Relaxed structures: Fm-3m LaMg3(100) on Pnma Ba3GeO(010)

2 cells of LaMg3(100) on 1 of Ba3GeO(010), with [010] along [001]; the film is strained by +1.6% and +0.5% in the plane and −0.9% along its normal. The learned potential PET-MAD placed the film on the substrate, for up to three pairs of terminations. DFT then relaxed up to 6 Å on each side of the interface, with the rest of the substrate held and the rest of the film rigid, and the same atoms of each slab alone.

The interface (30 Ba, 10 Ge, 8 La, 24 Mg and 10 O atoms), relaxed in r2SCAN+rVV10:
82
Lattice="7.5074 0 0 0 7.5859 0 0 0 56" pbc="T T F"
O 4.145 3.684 7.539
Ba 5.199 1.669 7.601
Ba 5.694 5.381 7.709
Ba 2.91 3.92 9.679
Ge 7.208 3.423 9.837
Ba 0.664 0.147 9.86
Ge 3.862 7.307 9.936
Ba 5.333 1.646 12.091
Ba 5.843 5.399 12.067
O 0.057 7.572 12.421
O 3.684 3.782 12.516
Ba 1.61 2.164 12.912
Ba 2.143 5.957 12.912
Ge 3.682 0.236 15.184
Ba 4.296 3.687 15.184
Ge 0.071 4.029 15.184
Ba 6.965 7.48 15.184
Ba 1.61 2.164 17.457
Ba 2.143 5.957 17.457
O 0 0 17.859
O 3.754 3.793 17.859
Ba 5.364 1.629 18.262
Ba 5.897 5.422 18.262
Ba 0.542 0.106 20.535
Ge 7.436 3.557 20.535
Ba 3.212 3.899 20.535
Ge 3.825 7.35 20.535
Ba 5.364 1.629 22.807
Ba 5.897 5.422 22.807
O 0 0 23.21
O 3.754 3.793 23.21
Ba 1.61 2.164 23.612
Ba 2.143 5.957 23.612
Ge 3.682 0.236 25.885
Ba 4.296 3.687 25.885
Ge 0.071 4.029 25.885
Ba 6.965 7.48 25.885
Ba 1.61 2.164 28.158
Ba 2.143 5.957 28.158
O 0.024 0.002 28.62
O 3.713 3.797 28.566
Ba 5.446 1.681 28.954
Ba 5.904 5.468 28.976
Ge 3.804 7.364 31.014
Ba 3.032 3.888 31.128
Ge 7.279 3.595 31.399
Ba 0.673 0.044 31.477
Ba 5.035 1.792 33.292
Ba 5.25 5.519 33.352
O 3.275 3.71 33.91
La 1.077 3.639 34.365
Mg 0.029 7.474 35.59
Mg 3.783 3.673 35.934
La 3.569 7.421 35.901
Mg 5.959 2.007 37.147
Mg 5.962 5.322 37.173
Mg 1.581 1.98 37.395
Mg 1.553 5.325 37.398
La 3.747 3.666 39.243
Mg 3.701 7.454 39.289
La 7.443 7.459 39.301
Mg 7.431 3.659 39.431
Mg 1.836 1.767 41.137
Mg 5.59 1.767 41.137
Mg 1.836 5.56 41.137
Mg 5.59 5.56 41.137
Mg 3.713 3.663 42.988
La 7.467 3.663 42.988
La 3.713 7.456 42.988
Mg 7.467 7.456 42.988
Mg 1.842 1.768 44.785
Mg 5.595 1.765 44.784
Mg 1.841 5.558 44.784
Mg 5.596 5.561 44.785
La 3.715 3.664 46.602
Mg 7.47 3.661 46.64
Mg 3.716 7.454 46.64
La 7.469 7.456 46.602
Mg 1.835 1.759 48.546
Mg 5.598 1.771 48.548
Mg 1.844 5.564 48.548
Mg 5.589 5.552 48.546

The strained slab of Fm-3m LaMg3(100) alone (8 La and 24 Mg atoms), relaxed in r2SCAN+rVV10:
32
Lattice="7.5074 0 0 0 7.5859 0 0 0 26.88" pbc="T T F"
La 7.454 3.652 6.918
La 3.701 7.445 6.917
Mg 3.702 3.653 7.167
Mg 7.455 7.446 7.167
Mg 1.824 1.755 8.814
Mg 5.577 1.755 8.816
Mg 1.824 5.549 8.814
Mg 5.577 5.549 8.816
Mg 7.455 3.652 10.616
Mg 3.7 7.445 10.616
La 3.7 3.652 10.692
La 7.455 7.445 10.692
Mg 1.824 1.756 12.498
Mg 5.578 1.756 12.498
Mg 1.824 5.549 12.498
Mg 5.578 5.549 12.498
Mg 3.701 3.652 14.349
La 7.455 3.652 14.349
La 3.701 7.445 14.349
Mg 7.455 7.445 14.349
Mg 1.83 1.757 16.146
Mg 5.583 1.754 16.145
Mg 1.829 5.547 16.145
Mg 5.584 5.55 16.146
Mg 7.458 3.65 18.001
La 3.703 3.652 17.963
Mg 3.704 7.443 18.001
La 7.457 7.445 17.963
Mg 1.823 1.748 19.907
Mg 5.586 1.76 19.909
Mg 5.577 5.541 19.907
Mg 1.832 5.553 19.909

The interface (30 Ba, 10 Ge, 8 La, 24 Mg and 10 O atoms), relaxed in r2SCAN+rVV10:
82
Lattice="7.5074 0 0 0 7.5859 0 0 0 56" pbc="T T F"
Ba 5.199 1.669 7.532
O 4.145 3.684 7.47
Ba 5.694 5.381 7.639
Ba 2.91 3.92 9.61
Ba 0.664 0.147 9.79
Ge 7.208 3.423 9.767
Ge 3.862 7.307 9.866
Ba 5.333 1.646 12.022
Ba 5.843 5.399 11.997
O 3.684 3.782 12.446
O 0.057 7.572 12.352
Ba 1.61 2.164 12.842
Ba 2.143 5.957 12.842
Ge 3.682 0.236 15.115
Ba 4.296 3.687 15.115
Ge 0.071 4.029 15.115
Ba 6.965 7.48 15.115
Ba 1.61 2.164 17.387
Ba 2.143 5.957 17.387
O 0 0 17.79
O 3.754 3.793 17.79
Ba 5.364 1.629 18.192
Ba 5.897 5.422 18.192
Ba 0.542 0.106 20.465
Ge 7.436 3.557 20.465
Ba 3.212 3.899 20.465
Ge 3.825 7.35 20.465
Ba 5.364 1.629 22.738
Ba 5.897 5.422 22.738
O 0 0 23.14
O 3.754 3.793 23.14
Ba 1.61 2.164 23.543
Ba 2.143 5.957 23.543
Ge 3.682 0.236 25.816
Ba 4.296 3.687 25.816
Ge 0.071 4.029 25.816
Ba 6.965 7.48 25.816
Ba 1.61 2.164 28.088
Ba 2.143 5.957 28.088
O 3.705 3.797 28.475
O 0.059 0.007 28.598
Ba 5.384 1.702 28.872
Ba 5.85 5.469 28.899
Ge 3.834 7.321 30.967
Ge 7.243 3.507 31.122
Ba 0.701 0.135 31.247
Ba 2.922 3.956 31.268
Ba 5.219 1.689 33.174
Ba 5.709 5.483 33.294
O 4.008 3.742 33.533
Mg 3.258 3.902 35.283
Mg 0.245 3.228 35.456
Mg 3.27 7.202 35.637
Mg 0.091 7.517 35.738
La 5.408 1.701 37.372
Mg 5.458 5.44 37.394
Mg 1.807 1.684 37.602
La 1.662 5.359 37.692
Mg 3.663 7.363 39.322
Mg 7.251 7.428 39.27
Mg 7.234 3.44 39.356
Mg 3.675 3.515 39.381
La 1.724 1.648 41.143
Mg 5.478 1.648 41.143
Mg 1.724 5.441 41.143
La 5.478 5.441 41.143
Mg 3.601 3.544 42.994
Mg 7.355 3.544 42.994
Mg 3.601 7.337 42.994
Mg 7.355 7.337 42.994
Mg 1.727 1.649 44.831
La 5.473 1.65 44.782
La 1.719 5.443 44.782
Mg 5.481 5.442 44.831
Mg 7.353 3.544 46.632
Mg 3.608 3.551 46.634
Mg 3.599 7.337 46.632
Mg 7.362 7.345 46.634
Mg 5.477 1.647 48.268
Mg 1.724 5.44 48.268
La 1.724 1.653 48.532
La 5.478 5.446 48.532

The strained slab of Fm-3m LaMg3(100) alone (8 La and 24 Mg atoms), relaxed in r2SCAN+rVV10:
32
Lattice="7.5074 0 0 0 7.5859 0 0 0 26.88" pbc="T T F"
Mg 3.583 3.544 7
Mg 7.333 3.536 7
Mg 3.579 7.329 7
Mg 7.337 7.337 7
Mg 1.705 1.644 8.88
Mg 5.459 5.437 8.88
La 5.457 1.643 8.989
La 1.704 5.436 8.989
Mg 3.581 3.541 10.736
Mg 7.334 3.539 10.736
Mg 3.581 7.332 10.736
Mg 7.335 7.334 10.736
La 1.704 1.643 12.527
Mg 5.458 1.643 12.527
Mg 1.704 5.436 12.527
La 5.458 5.436 12.527
Mg 3.581 3.54 14.378
Mg 7.335 3.54 14.378
Mg 3.581 7.333 14.378
Mg 7.335 7.333 14.378
Mg 1.707 1.645 16.215
La 5.453 1.646 16.166
La 1.699 5.439 16.166
Mg 5.461 5.438 16.215
Mg 3.588 3.547 18.018
Mg 7.333 3.54 18.016
Mg 3.579 7.333 18.016
Mg 7.342 7.34 18.018
Mg 5.457 1.643 19.652
Mg 1.703 5.436 19.652
La 1.704 1.649 19.916
La 5.458 5.442 19.916
